Relaxed structures from a DFT study of an adlayer of CH3O on Ir(211)

They can include metastable forms and reference structures, such as a clean host or a free molecule. Learned potentials proposed many of the starting structures, and made any amorphous part.

A slab (C10H30Ir72O10), relaxed in rev-vdW-DF2 with the first 36 atoms held:
122
Lattice="10.5678 0 0 -2.1136 10.3543 0 0 0 27.5" pbc="T T F"
Ir 9.511 0.863 6
Ir 7.397 2.589 6
Ir 5.284 4.314 6
Ir 3.17 6.04 6
Ir 1.057 7.766 6
Ir -1.057 9.492 6
Ir 3.523 0 6.788
Ir 1.409 1.726 6.788
Ir -0.705 3.451 6.788
Ir 7.75 5.177 6.788
Ir 5.636 6.903 6.788
Ir 3.523 8.629 6.788
Ir 5.988 0.863 7.575
Ir 3.875 2.589 7.575
Ir 1.761 4.314 7.575
Ir -0.352 6.04 7.575
Ir 8.102 7.766 7.575
Ir 5.988 9.492 7.575
Ir 0 0 8.363
Ir 8.454 1.726 8.363
Ir 6.341 3.451 8.363
Ir 4.227 5.177 8.363
Ir 2.114 6.903 8.363
Ir 0 8.629 8.363
Ir 2.466 0.863 9.151
Ir 0.352 2.589 9.151
Ir 8.806 4.314 9.151
Ir 6.693 6.04 9.151
Ir 4.579 7.766 9.151
Ir 2.466 9.492 9.151
Ir 7.045 0 9.938
Ir 4.932 1.726 9.938
Ir 2.818 3.451 9.938
Ir 0.705 5.177 9.938
Ir -1.409 6.903 9.938
Ir 7.045 8.629 9.938
Ir 9.497 0.849 10.7
Ir 7.38 2.569 10.689
Ir 5.276 4.3 10.709
Ir 3.161 6.018 10.682
Ir 1.048 7.752 10.696
Ir -1.07 9.477 10.684
Ir 1.408 1.702 11.476
Ir 9.832 3.453 11.486
Ir 7.743 5.165 11.528
Ir 5.636 6.887 11.532
Ir 3.537 8.593 11.481
Ir 1.384 10.345 11.471
Ir 5.993 0.87 12.267
Ir 1.767 4.324 12.278
Ir 8.096 7.76 12.296
Ir 3.879 2.599 12.374
Ir -0.337 6.061 12.353
Ir 6.008 9.504 12.37
Ir 6.359 3.445 13.046
Ir 4.222 5.183 13.047
Ir 0.01 0.006 13.059
Ir 8.47 1.734 13.064
Ir 2.13 6.92 13.053
Ir 0.004 8.646 13.057
Ir 0.35 2.564 13.734
Ir 2.452 9.475 13.717
Ir 2.438 0.828 13.84
Ir 8.818 4.274 13.837
Ir 6.682 6.008 13.845
Ir 4.546 7.743 13.846
Ir 6.954 0.054 14.592
Ir 4.989 1.652 14.595
Ir 2.721 3.482 14.614
Ir 0.816 5.18 14.586
Ir -1.413 7.019 14.586
Ir 7.136 8.636 14.631
O 6.202 5.213 15.601
H 1.623 8.054 15.708
O 2.224 0.552 15.834
O 8.804 4.008 15.805
O 4.322 7.582 15.831
O 4.334 3.149 15.857
O 0.089 6.633 15.931
O 6.435 10.145 15.884
H 0.372 1.516 15.973
H 2.663 6.352 15.996
H 8.503 1.98 16.133
H -1.783 10.11 16.102
H 7.024 2.988 16.152
H 4.219 5.534 16.154
O 8.052 7.591 16.24
O 5.827 0.696 16.277
O 1.679 4.316 16.291
C 0.941 0.637 16.371
C 8.094 2.962 16.422
C 3.68 6.463 16.389
C 0.824 7.766 16.412
H 0.157 8.632 16.504
C 6.498 5.537 16.929
H 3.308 9.118 16.939
H 1.883 10.226 16.869
H 0.004 3.256 16.989
H 7.573 5.446 17.143
C 2.955 10.146 17.104
C 4.101 2.865 17.24
H 6.145 6.546 17.201
C 6.161 9.889 17.268
H 3.383 2.04 17.363
C 0.865 3.827 17.353
H 1.258 7.502 17.391
H 5.637 8.93 17.401
H 1.014 0.737 17.474
H 8.189 3.09 17.52
H 3.631 6.601 17.489
H 7.653 0.358 17.647
H 5.959 4.805 17.561
C 8.521 7.774 17.567
H 5.066 2.593 17.694
H 3.714 3.782 17.707
H -1.545 8.742 17.716
H -1.339 6.962 17.794
H 7.117 9.889 17.807
H 0.489 4.705 17.908
H 1.483 3.209 18.023
H 5.241 0.084 18.155
H 7.663 7.698 18.253

A slab (C12H36Ir72O12), relaxed in rev-vdW-DF2 with the first 36 atoms held:
132
Lattice="10.5678 0 0 -2.1136 10.3543 0 0 0 27.5" pbc="T T F"
Ir 9.511 0.863 6
Ir 7.397 2.589 6
Ir 5.284 4.314 6
Ir 3.17 6.04 6
Ir 1.057 7.766 6
Ir -1.057 9.492 6
Ir 3.523 0 6.788
Ir 1.409 1.726 6.788
Ir -0.705 3.451 6.788
Ir 7.75 5.177 6.788
Ir 5.636 6.903 6.788
Ir 3.523 8.629 6.788
Ir 5.988 0.863 7.575
Ir 3.875 2.589 7.575
Ir 1.761 4.314 7.575
Ir -0.352 6.04 7.575
Ir 8.102 7.766 7.575
Ir 5.988 9.492 7.575
Ir 0 0 8.363
Ir 8.454 1.726 8.363
Ir 6.341 3.451 8.363
Ir 4.227 5.177 8.363
Ir 2.114 6.903 8.363
Ir 0 8.629 8.363
Ir 2.466 0.863 9.151
Ir 0.352 2.589 9.151
Ir 8.806 4.314 9.151
Ir 6.693 6.04 9.151
Ir 4.579 7.766 9.151
Ir 2.466 9.492 9.151
Ir 7.045 0 9.938
Ir 4.932 1.726 9.938
Ir 2.818 3.451 9.938
Ir 0.705 5.177 9.938
Ir -1.409 6.903 9.938
Ir 7.045 8.629 9.938
Ir 9.482 0.835 10.727
Ir 7.37 2.559 10.732
Ir 5.255 4.287 10.726
Ir 3.143 6.01 10.732
Ir 1.028 7.738 10.727
Ir -1.084 9.462 10.733
Ir 9.847 3.434 11.437
Ir 5.62 6.886 11.438
Ir 1.393 10.337 11.437
Ir 1.401 1.717 11.452
Ir 7.742 5.169 11.452
Ir 3.515 8.62 11.452
Ir 6.006 0.876 12.336
Ir 3.893 2.598 12.341
Ir 1.779 4.327 12.337
Ir -0.333 6.049 12.341
Ir 8.12 7.778 12.337
Ir 6.007 9.5 12.34
Ir 0.06 0.063 13.047
Ir 6.399 3.515 13.046
Ir 2.174 6.966 13.046
Ir 8.496 1.751 13.109
Ir 4.269 5.202 13.111
Ir 0.043 8.652 13.111
Ir 2.512 0.841 13.738
Ir 0.322 2.632 13.735
Ir 8.853 4.294 13.738
Ir 6.664 6.084 13.735
Ir 4.626 7.746 13.738
Ir 2.438 9.535 13.735
Ir 4.813 1.567 14.697
Ir 2.632 3.223 14.685
Ir 0.587 5.018 14.698
Ir 8.975 6.676 14.685
Ir 6.929 8.472 14.697
Ir 4.751 10.131 14.682
O 6.086 3.233 15.031
O 1.87 6.68 15.031
O 8.207 10.134 15.033
O 8.022 1.359 15.178
O 3.794 4.796 15.184
O -0.428 8.247 15.186
H 1.717 0.02 15.669
H 8.048 3.498 15.666
H 3.835 6.934 15.666
C 0.673 0.198 16.009
C 7.001 3.669 16.003
C 2.788 7.119 15.999
H 9.631 2.13 16.133
H 2.73 8.202 16.149
H 0.616 1.276 16.183
H 6.935 4.75 16.163
H 5.365 5.578 16.198
H 1.159 9.019 16.18
C 8.787 1.473 16.362
C 4.529 4.901 16.389
C 0.32 8.348 16.383
O 2.178 2.689 16.562
O 8.519 6.149 16.562
O 4.305 9.61 16.562
H 9.121 0.498 16.712
O 4.787 1.584 16.663
H 4.874 3.924 16.728
O 0.56 5.034 16.665
H 0.66 7.37 16.722
O 6.901 8.49 16.663
H 6.808 3.134 16.945
H 2.591 6.596 16.948
H -1.639 10.008 16.945
H 2.968 0.756 17.228
H 8.195 1.943 17.156
H 9.301 4.221 17.224
H 3.906 5.341 17.176
H 5.074 7.679 17.227
H -0.29 8.797 17.176
H 0.155 3.116 17.33
H 6.496 6.574 17.331
H 2.286 10.016 17.325
C 4.042 0.692 17.457
C -0.195 4.149 17.458
C 6.146 7.607 17.458
C 2.564 3.236 17.801
C 8.909 6.7 17.798
C 4.704 10.176 17.789
H 6.555 0.889 17.859
H 2.293 4.3 17.89
H 8.644 7.766 17.88
H 3.636 3.111 18.006
H -0.586 6.572 18.002
H 5.777 10.046 17.988
H 4.191 0.974 18.515
H -0.048 4.434 18.515
H 6.296 7.893 18.516
H 2.008 2.678 18.579
H 8.352 6.151 18.58
H 4.149 9.638 18.581

A slab (C12H36Ir72O12), relaxed in rev-vdW-DF2 with the first 36 atoms held:
132
Lattice="10.5678 0 0 -2.1136 10.3543 0 0 0 27.5" pbc="T T F"
Ir 9.511 0.863 6
Ir 7.397 2.589 6
Ir 5.284 4.314 6
Ir 3.17 6.04 6
Ir 1.057 7.766 6
Ir -1.057 9.492 6
Ir 3.523 0 6.788
Ir 1.409 1.726 6.788
Ir -0.705 3.451 6.788
Ir 7.75 5.177 6.788
Ir 5.636 6.903 6.788
Ir 3.523 8.629 6.788
Ir 5.988 0.863 7.575
Ir 3.875 2.589 7.575
Ir 1.761 4.314 7.575
Ir -0.352 6.04 7.575
Ir 8.102 7.766 7.575
Ir 5.988 9.492 7.575
Ir 0 0 8.363
Ir 8.454 1.726 8.363
Ir 6.341 3.451 8.363
Ir 4.227 5.177 8.363
Ir 2.114 6.903 8.363
Ir 0 8.629 8.363
Ir 2.466 0.863 9.151
Ir 0.352 2.589 9.151
Ir 8.806 4.314 9.151
Ir 6.693 6.04 9.151
Ir 4.579 7.766 9.151
Ir 2.466 9.492 9.151
Ir 7.045 0 9.938
Ir 4.932 1.726 9.938
Ir 2.818 3.451 9.938
Ir 0.705 5.177 9.938
Ir -1.409 6.903 9.938
Ir 7.045 8.629 9.938
Ir 9.504 0.853 10.689
Ir 7.389 2.576 10.704
Ir 5.273 4.299 10.69
Ir 3.162 6.031 10.69
Ir 1.048 7.753 10.703
Ir -1.066 9.477 10.691
Ir 1.403 1.7 11.52
Ir 9.851 3.445 11.52
Ir 7.742 5.164 11.524
Ir 5.633 6.877 11.518
Ir 3.512 8.621 11.513
Ir 1.401 10.342 11.52
Ir 3.882 2.595 12.298
Ir 1.762 4.335 12.309
Ir 8.118 7.773 12.308
Ir 5.993 9.502 12.298
Ir 6.001 0.865 12.392
Ir -0.342 6.039 12.386
Ir 8.467 1.724 13.04
Ir 4.236 5.181 13.049
Ir 2.124 6.905 13.046
Ir 0.006 0.006 13.051
Ir 6.344 3.46 13.052
Ir 0.004 8.636 13.061
Ir 2.465 0.825 13.832
Ir 0.361 2.571 13.796
Ir 8.79 4.281 13.838
Ir 6.684 5.999 13.833
Ir 4.59 7.758 13.789
Ir 2.447 9.46 13.817
Ir 2.843 3.504 14.55
Ir 4.898 1.876 14.604
Ir 0.836 5.155 14.648
Ir -1.408 7.049 14.603
Ir 7.076 8.676 14.557
Ir 5.077 10.296 14.647
O 1.891 8.919 15.641
O 0.232 2.255 15.729
O 8.176 3.741 15.652
H 2.548 6.675 15.721
O 4.44 7.452 15.722
O 2.593 0.91 15.818
O 6.484 1.458 15.816
H 8.871 1.571 15.8
O 6.803 6.091 15.816
H 10.129 0.314 15.893
H 3.852 5.481 15.895
O -0.102 6.377 16.034
O 4.259 3.143 16.124
O 8.515 8.326 16.102
C 9.869 1.337 16.199
C 3.541 6.5 16.17
O 1.793 4.482 16.37
O 6.021 9.646 16.407
H 5.656 4.492 16.489
H -0.8 9.777 16.505
H -0.614 3.815 16.648
H 3.68 9.213 16.57
C 2.62 9.406 16.725
C 8.911 4.089 16.787
H 4.566 0.131 16.87
C 1.947 0.238 16.866
C 6.193 5.372 16.858
H 8.847 5.163 17.009
H 0.291 8.176 16.975
C 0.439 7.109 17.136
C 6.716 1.786 17.174
H 1.503 6.896 17.228
H 9.849 1.381 17.308
H 6.513 2.853 17.306
H 3.469 6.565 17.277
H 1.33 0.953 17.437
H 7.761 1.572 17.41
C 3.85 2.743 17.428
H 5.49 6.029 17.396
C 8.156 7.85 17.398
H 2.785 2.529 17.458
H 7.09 7.653 17.459
H 6.954 5.063 17.591
H 8.671 6.915 17.633
H 2.309 8.873 17.648
H 0.582 10.195 17.572
H 8.524 3.53 17.66
C 1.293 4.23 17.671
H 5.238 8.203 17.721
C 5.556 9.258 17.689
H 4.372 1.84 17.758
H 0.984 3.179 17.804
H 6.079 1.2 17.852
H 0.433 4.863 17.909
H 4.712 9.867 18.032
H 4.097 3.571 18.117
H -0.058 6.787 18.066
H 8.451 8.626 18.128
H 2.092 4.468 18.395
H 6.378 9.421 18.406

A slab (C12H36Ir72O12), relaxed in rev-vdW-DF2 with the first 36 atoms held:
132
Lattice="10.5678 0 0 -2.1136 10.3543 0 0 0 27.5" pbc="T T F"
Ir 9.511 0.863 6
Ir 7.397 2.589 6
Ir 5.284 4.314 6
Ir 3.17 6.04 6
Ir 1.057 7.766 6
Ir -1.057 9.492 6
Ir 3.523 0 6.788
Ir 1.409 1.726 6.788
Ir -0.705 3.451 6.788
Ir 7.75 5.177 6.788
Ir 5.636 6.903 6.788
Ir 3.523 8.629 6.788
Ir 5.988 0.863 7.575
Ir 3.875 2.589 7.575
Ir 1.761 4.314 7.575
Ir -0.352 6.04 7.575
Ir 8.102 7.766 7.575
Ir 5.988 9.492 7.575
Ir 0 0 8.363
Ir 8.454 1.726 8.363
Ir 6.341 3.451 8.363
Ir 4.227 5.177 8.363
Ir 2.114 6.903 8.363
Ir 0 8.629 8.363
Ir 2.466 0.863 9.151
Ir 0.352 2.589 9.151
Ir 8.806 4.314 9.151
Ir 6.693 6.04 9.151
Ir 4.579 7.766 9.151
Ir 2.466 9.492 9.151
Ir 7.045 0 9.938
Ir 4.932 1.726 9.938
Ir 2.818 3.451 9.938
Ir 0.705 5.177 9.938
Ir -1.409 6.903 9.938
Ir 7.045 8.629 9.938
Ir 9.502 0.846 10.671
Ir 7.367 2.58 10.703
Ir 5.263 4.286 10.724
Ir 3.168 6.007 10.708
Ir 1.045 7.746 10.673
Ir -1.065 9.473 10.704
Ir 3.494 8.617 11.449
Ir 1.409 1.707 11.514
Ir 9.864 3.408 11.468
Ir 7.727 5.191 11.475
Ir 5.642 6.902 11.516
Ir 1.402 10.35 11.534
Ir 5.968 0.891 12.342
Ir -0.326 6.038 12.295
Ir 6.001 9.501 12.287
Ir 3.878 2.584 12.434
Ir 1.765 4.274 12.361
Ir 8.134 7.793 12.374
Ir 10.552 0.013 13.028
Ir 8.431 1.713 12.994
Ir 4.283 5.251 13.047
Ir 2.117 6.883 13.02
Ir 0.036 8.609 13.035
Ir 6.411 3.521 13.077
Ir 8.829 4.336 13.723
Ir 2.447 0.814 13.832
Ir 4.564 7.784 13.751
Ir 2.452 9.439 13.801
Ir 0.296 2.526 13.85
Ir 6.722 6.092 13.881
Ir 7.07 0.025 14.534
Ir 0.696 5.158 14.579
Ir -1.264 6.874 14.591
Ir 7.005 8.764 14.606
Ir 2.622 3.329 14.723
Ir 4.936 1.533 14.761
O 4.059 4.781 15.021
O 6.229 3.217 15.14
H 8.155 3.92 15.478
O 1.839 0.358 15.648
H 7.955 2.121 15.583
H 2.703 6.215 15.607
O 3.254 8.56 15.576
O 10.068 2.359 15.682
C 7.449 3.076 15.789
H 4.452 6.594 15.833
C 3.687 5.806 15.894
O 8.594 8.346 15.856
H 0.304 8.743 15.898
O 6.714 6.088 16.007
O 6.176 9.754 16.228
O 3.831 2.545 16.275
O 1.436 4.067 16.322
O -0.271 6.137 16.274
C 0.432 9.744 16.346
H 1.498 9.986 16.341
H -0.072 0.507 16.521
O 5.777 0.653 16.465
H 1.762 7.647 16.742
C -0.303 1.543 16.795
H 5.555 4.518 16.79
C 2.727 8.171 16.834
H 7.356 3.253 16.867
H 3.66 5.41 16.908
H -0.816 4.254 17.002
H 8.469 5.509 16.978
C 6.159 5.387 17.091
C -1.042 5.318 17.167
H 5.707 7.947 17.159
H 3.44 7.508 17.344
C 8.534 8.199 17.274
C 5.659 9.029 17.341
H 9.325 1.557 17.384
H 0.504 1.927 17.446
H 0.073 9.725 17.393
H 2.249 1.888 17.462
C 3.339 1.974 17.485
H 2.601 9.051 17.485
H 4.626 9.327 17.512
H 3.765 0.982 17.649
C 1.708 4.527 17.635
H 7.771 7.469 17.569
H -1.048 7.869 17.624
C 6.187 1.307 17.651
H 7.286 1.296 17.748
H 5.831 2.346 17.719
H 1.531 5.61 17.723
H 5.528 6.057 17.711
H 8.311 9.184 17.707
H 6.957 5.025 17.775
H 2.736 4.313 17.952
H -0.79 5.602 18.203
H 6.258 9.28 18.233
H 3.653 2.619 18.323
H 1.032 3.995 18.328
H 5.768 0.754 18.515

A slab (C12H36Ir72O12), relaxed in rev-vdW-DF2 with the first 36 atoms held:
132
Lattice="10.5678 0 0 -2.1136 10.3543 0 0 0 27.5" pbc="T T F"
Ir 9.511 0.863 6
Ir 7.397 2.589 6
Ir 5.284 4.314 6
Ir 3.17 6.04 6
Ir 1.057 7.766 6
Ir -1.057 9.492 6
Ir 3.523 0 6.788
Ir 1.409 1.726 6.788
Ir -0.705 3.451 6.788
Ir 7.75 5.177 6.788
Ir 5.636 6.903 6.788
Ir 3.523 8.629 6.788
Ir 5.988 0.863 7.575
Ir 3.875 2.589 7.575
Ir 1.761 4.314 7.575
Ir -0.352 6.04 7.575
Ir 8.102 7.766 7.575
Ir 5.988 9.492 7.575
Ir 0 0 8.363
Ir 8.454 1.726 8.363
Ir 6.341 3.451 8.363
Ir 4.227 5.177 8.363
Ir 2.114 6.903 8.363
Ir 0 8.629 8.363
Ir 2.466 0.863 9.151
Ir 0.352 2.589 9.151
Ir 8.806 4.314 9.151
Ir 6.693 6.04 9.151
Ir 4.579 7.766 9.151
Ir 2.466 9.492 9.151
Ir 7.045 0 9.938
Ir 4.932 1.726 9.938
Ir 2.818 3.451 9.938
Ir 0.705 5.177 9.938
Ir -1.409 6.903 9.938
Ir 7.045 8.629 9.938
Ir 9.488 0.843 10.722
Ir 7.371 2.555 10.721
Ir 5.264 4.285 10.719
Ir 3.154 6.019 10.688
Ir 1.029 7.746 10.717
Ir -1.089 9.468 10.734
Ir 1.411 1.714 11.443
Ir 9.853 3.437 11.436
Ir 7.733 5.177 11.444
Ir 5.611 6.899 11.463
Ir 3.517 8.595 11.494
Ir 1.406 10.335 11.456
Ir 3.902 2.602 12.331
Ir 1.783 4.336 12.324
Ir -0.339 6.061 12.32
Ir 8.106 7.784 12.336
Ir 6.004 0.86 12.351
Ir 5.975 9.475 12.361
Ir 4.211 5.159 13.037
Ir 0.058 0.082 13.067
Ir 8.503 1.772 13.056
Ir 6.401 3.516 13.056
Ir 2.102 6.889 13.065
Ir 0.041 8.663 13.081
Ir 2.495 0.903 13.749
Ir 0.388 2.63 13.733
Ir 8.848 4.311 13.72
Ir 6.648 6.063 13.731
Ir 4.575 7.704 13.837
Ir 2.453 9.48 13.763
Ir 0.648 5.117 14.596
Ir 4.786 1.549 14.708
Ir 2.752 3.379 14.729
Ir 8.993 6.683 14.657
Ir 6.938 8.476 14.68
Ir 4.766 10.162 14.696
O 8.045 1.435 15.044
O 6.123 3.112 15.017
O -0.415 8.304 15.11
O 8.135 10.154 15.067
H 1.624 0.052 15.742
O 4.458 7.035 15.69
H 9.702 2.284 15.849
H 1.393 8.938 15.76
H 7.66 4.103 15.943
O 3.87 4.526 15.882
H 6.109 4.98 15.914
C 6.565 3.974 16.033
H 2.503 6.524 15.992
C 0.585 0.026 16.123
C 0.56 8.312 16.123
C 8.792 1.765 16.191
H 0.91 7.303 16.343
H 2.941 8.25 16.301
O 1.937 2.49 16.384
C 3.271 7.213 16.384
O 8.542 6.271 16.547
H 0.414 1.014 16.553
O 0.653 5.095 16.561
O 6.948 8.512 16.645
O 4.511 9.75 16.609
H 9.058 0.868 16.748
O 4.738 1.516 16.674
H 8.217 2.442 16.835
H -1.662 9.599 16.881
H 6.303 3.544 17.011
H 9.294 4.487 17.049
H 0.161 8.778 17.035
H 3.053 0.414 17.174
H -0.005 3.231 17.174
H 2.494 9.869 17.197
C -0.229 4.29 17.32
C 3.978 4.575 17.279
H 6.432 6.621 17.346
C 4.125 0.479 17.4
H 4.739 5.338 17.51
H 3.43 7.001 17.458
C 6.297 7.688 17.579
H 5.23 7.92 17.636
H 4.322 3.618 17.696
C 9.085 6.852 17.71
C 7.01 0.054 17.79
H 6.77 1.13 17.775
C 2.074 2.566 17.782
H 3.035 4.881 17.756
H -0.399 6.695 17.795
H 8.865 7.928 17.774
H 5.964 10.26 18.019
H 3.081 2.342 18.14
H 1.396 1.796 18.208
H 1.778 3.532 18.207
H -0.087 4.541 18.386
H 4.248 0.699 18.477
H 8.6 6.357 18.57
H 6.754 7.897 18.565
H 4.32 9.945 18.612

A slab (C14H42Ir72O14), relaxed in rev-vdW-DF2 with the first 36 atoms held:
142
Lattice="10.5678 0 0 -2.1136 10.3543 0 0 0 27.5" pbc="T T F"
Ir 9.511 0.863 6
Ir 7.397 2.589 6
Ir 5.284 4.314 6
Ir 3.17 6.04 6
Ir 1.057 7.766 6
Ir -1.057 9.492 6
Ir 3.523 0 6.788
Ir 1.409 1.726 6.788
Ir -0.705 3.451 6.788
Ir 7.75 5.177 6.788
Ir 5.636 6.903 6.788
Ir 3.523 8.629 6.788
Ir 5.988 0.863 7.575
Ir 3.875 2.589 7.575
Ir 1.761 4.314 7.575
Ir -0.352 6.04 7.575
Ir 8.102 7.766 7.575
Ir 5.988 9.492 7.575
Ir 0 0 8.363
Ir 8.454 1.726 8.363
Ir 6.341 3.451 8.363
Ir 4.227 5.177 8.363
Ir 2.114 6.903 8.363
Ir 0 8.629 8.363
Ir 2.466 0.863 9.151
Ir 0.352 2.589 9.151
Ir 8.806 4.314 9.151
Ir 6.693 6.04 9.151
Ir 4.579 7.766 9.151
Ir 2.466 9.492 9.151
Ir 7.045 0 9.938
Ir 4.932 1.726 9.938
Ir 2.818 3.451 9.938
Ir 0.705 5.177 9.938
Ir -1.409 6.903 9.938
Ir 7.045 8.629 9.938
Ir 9.475 0.854 10.719
Ir 7.385 2.556 10.714
Ir 5.275 4.298 10.702
Ir 3.134 6.028 10.73
Ir 1.046 7.735 10.707
Ir -1.064 9.473 10.691
Ir 1.399 1.701 11.474
Ir 9.841 3.445 11.505
Ir 7.741 5.15 11.499
Ir 5.621 6.881 11.48
Ir 3.504 8.614 11.501
Ir 1.413 10.324 11.495
Ir 1.775 4.292 12.246
Ir 5.998 0.87 12.339
Ir 3.904 2.585 12.279
Ir -0.377 6.041 12.337
Ir 8.124 7.761 12.29
Ir 6.006 9.475 12.25
Ir 6.348 3.436 13.034
Ir 4.227 5.138 13.028
Ir 0.021 8.625 13.014
Ir -2.108 10.326 12.993
Ir 8.541 1.782 13.129
Ir 2.182 6.952 13.144
Ir 2.51 0.984 13.796
Ir 0.476 2.586 13.782
Ir 6.695 6.163 13.809
Ir 4.688 7.778 13.796
Ir 2.505 9.508 13.83
Ir 8.77 4.358 13.86
Ir 0.659 5.071 14.531
Ir 4.943 10.254 14.588
Ir 4.902 1.614 14.67
Ir 9.092 6.81 14.681
O 3.716 4.362 14.947
O 7.945 9.558 14.913
H -0.736 8.669 15.082
O 8.22 1.481 15.174
H 5.69 3.764 15.229
O 1.762 6.669 15.188
H 1.277 0.089 15.432
H 5.317 5.487 15.619
C -1.396 9.496 15.556
H 10.156 2.008 15.699
Ir 2.612 2.728 15.728
C 4.927 4.456 15.665
Ir 6.71 8.002 15.723
O 8.618 3.92 15.758
H 3.725 6.863 15.803
O 2.482 9.258 15.802
C 9.266 1.498 16.136
H 0.681 8.373 16.143
C 2.738 6.571 16.216
O 1.108 4.234 16.313
H 9.569 0.498 16.43
O 5.571 1.72 16.515
C 1.29 9.196 16.52
O 5.24 9.43 16.481
H 0.738 10.145 16.481
H 2.776 5.558 16.626
O -1.277 6.38 16.608
H -1.499 9.277 16.625
H 6.921 3.275 16.733
C 7.637 4.114 16.74
H 4.782 4.187 16.713
H 7.118 5.077 16.659
O 1.476 1.479 16.804
H 8.943 2.076 17.006
O 5.909 6.662 16.965
H 2.481 7.285 17.002
H -0.574 4.639 17.384
H 0.607 6.696 17.444
O 7.655 8.577 17.442
H 7.269 0.848 17.54
C 0.345 4.063 17.496
C 4.988 1.081 17.622
H 0.089 3.01 17.64
O 3.138 3.612 17.562
C -0.456 6.923 17.609
H 1.531 8.985 17.581
H 3.034 10.353 17.569
H 3.917 1.291 17.664
H 8.147 4.113 17.726
H -0.582 8.008 17.724
C 5.454 10.162 17.691
H 4.363 7.813 17.808
H 4.257 6.04 17.984
C 4.948 6.898 17.973
H 6.505 10.122 17.993
C 1.551 1.209 18.183
H 0.61 0.688 18.449
H 0.941 4.422 18.351
H 2.384 0.534 18.46
H 5.472 1.464 18.535
H 4.838 9.706 18.482
H -0.754 6.454 18.564
H 4.928 3.591 18.66
H 7.55 6.905 18.686
C 7.59 8.006 18.721
H 1.627 2.118 18.8
C 3.825 3.511 18.772
H 5.41 6.948 18.972
H 3.614 2.59 19.346
H 8.5 8.308 19.271
H 6.726 8.381 19.299
H 3.502 4.364 19.405

A slab (C14H42Ir72O14), relaxed in rev-vdW-DF2 with the first 36 atoms held:
142
Lattice="10.5678 0 0 -2.1136 10.3543 0 0 0 27.5" pbc="T T F"
Ir 9.511 0.863 6
Ir 7.397 2.589 6
Ir 5.284 4.314 6
Ir 3.17 6.04 6
Ir 1.057 7.766 6
Ir -1.057 9.492 6
Ir 3.523 0 6.788
Ir 1.409 1.726 6.788
Ir -0.705 3.451 6.788
Ir 7.75 5.177 6.788
Ir 5.636 6.903 6.788
Ir 3.523 8.629 6.788
Ir 5.988 0.863 7.575
Ir 3.875 2.589 7.575
Ir 1.761 4.314 7.575
Ir -0.352 6.04 7.575
Ir 8.102 7.766 7.575
Ir 5.988 9.492 7.575
Ir 0 0 8.363
Ir 8.454 1.726 8.363
Ir 6.341 3.451 8.363
Ir 4.227 5.177 8.363
Ir 2.114 6.903 8.363
Ir 0 8.629 8.363
Ir 2.466 0.863 9.151
Ir 0.352 2.589 9.151
Ir 8.806 4.314 9.151
Ir 6.693 6.04 9.151
Ir 4.579 7.766 9.151
Ir 2.466 9.492 9.151
Ir 7.045 0 9.938
Ir 4.932 1.726 9.938
Ir 2.818 3.451 9.938
Ir 0.705 5.177 9.938
Ir -1.409 6.903 9.938
Ir 7.045 8.629 9.938
Ir 9.477 0.852 10.726
Ir 7.391 2.55 10.714
Ir 5.272 4.293 10.7
Ir 3.133 6.023 10.725
Ir 1.046 7.735 10.7
Ir -1.071 9.477 10.682
Ir 1.398 1.709 11.483
Ir 9.848 3.443 11.509
Ir 7.739 5.136 11.501
Ir 5.618 6.872 11.474
Ir 3.512 8.633 11.502
Ir 1.419 10.328 11.475
Ir 3.901 2.58 12.28
Ir 1.757 4.323 12.301
Ir -0.337 6.016 12.321
Ir 8.118 7.761 12.279
Ir 6.016 9.473 12.264
Ir 6.016 0.858 12.359
Ir 6.324 3.434 13.028
Ir 4.212 5.115 13.028
Ir 0.014 8.625 12.976
Ir -2.094 10.327 13.018
Ir 8.552 1.777 13.103
Ir 2.21 6.975 13.073
Ir 2.514 0.973 13.771
Ir 0.49 2.617 13.818
Ir 6.675 6.146 13.786
Ir 4.687 7.764 13.784
Ir 8.729 4.364 13.864
Ir 2.436 9.532 13.852
Ir 9.036 6.842 14.596
Ir 4.882 10.172 14.619
Ir 4.904 1.653 14.685
Ir 0.544 5.085 14.662
O 3.612 4.359 14.952
H -0.558 8.552 14.966
O 8.097 9.54 14.957
O 8.267 1.32 15.088
O 1.87 6.622 15.057
H 5.526 3.778 15.541
H 5.219 5.529 15.538
C -1.223 9.354 15.536
H -0.595 10.269 15.48
H 3.847 6.886 15.636
H 10.12 1.924 15.744
Ir 2.527 2.674 15.695
O 8.306 3.828 15.721
Ir 6.803 7.962 15.736
O 1.633 9.192 15.67
C 4.769 4.549 15.751
C 9.212 1.418 16.138
C 2.837 6.709 16.075
O -0.551 6.106 16.24
O 5.935 1.799 16.384
H 9.517 0.439 16.504
O 1.262 4.181 16.458
O 5.267 9.295 16.484
H -1.311 9.034 16.581
O 1.411 1.362 16.75
H 2.859 5.783 16.654
H 2.606 7.56 16.711
H 0.517 7.838 16.706
H 4.498 4.524 16.809
H 6.665 4.501 16.791
C 7.753 4.541 16.794
H 8.045 5.593 16.815
H 3.938 0.48 16.93
H 8.796 2.035 16.941
C 2.101 9.77 16.863
H -0.694 3.753 16.953
O 5.944 6.652 16.977
H 3.187 9.681 16.963
C 0.108 6.943 17.186
C 0.272 3.843 17.443
O 3.4 2.932 17.504
O 7.8 8.496 17.462
H 7.418 0.68 17.583
C 5.846 2.212 17.723
H 8.101 4.068 17.735
H 0.925 6.38 17.655
H 4.23 7.624 17.724
H 1.619 9.242 17.71
C 5.406 9.969 17.735
H 5.427 3.214 17.84
H 0.528 2.893 17.912
C 1.673 0.839 18.031
C 5.049 6.957 18.018
H -0.623 7.207 17.956
H -0.46 10.09 17.995
H 6.871 2.24 18.134
H 0.239 4.63 18.211
H 6.392 9.762 18.164
H 5.243 1.514 18.333
H 4.613 5.994 18.341
H 2.658 4.71 18.36
H 4.616 9.623 18.423
H 2.638 1.151 18.453
C 3 3.688 18.609
H 7.719 6.768 18.648
H 0.866 1.149 18.73
C 7.853 7.863 18.711
H 5.532 7.401 18.903
H 2.206 3.204 19.208
H 8.839 8.072 19.17
H 3.887 3.786 19.27
H 7.1 8.266 19.416
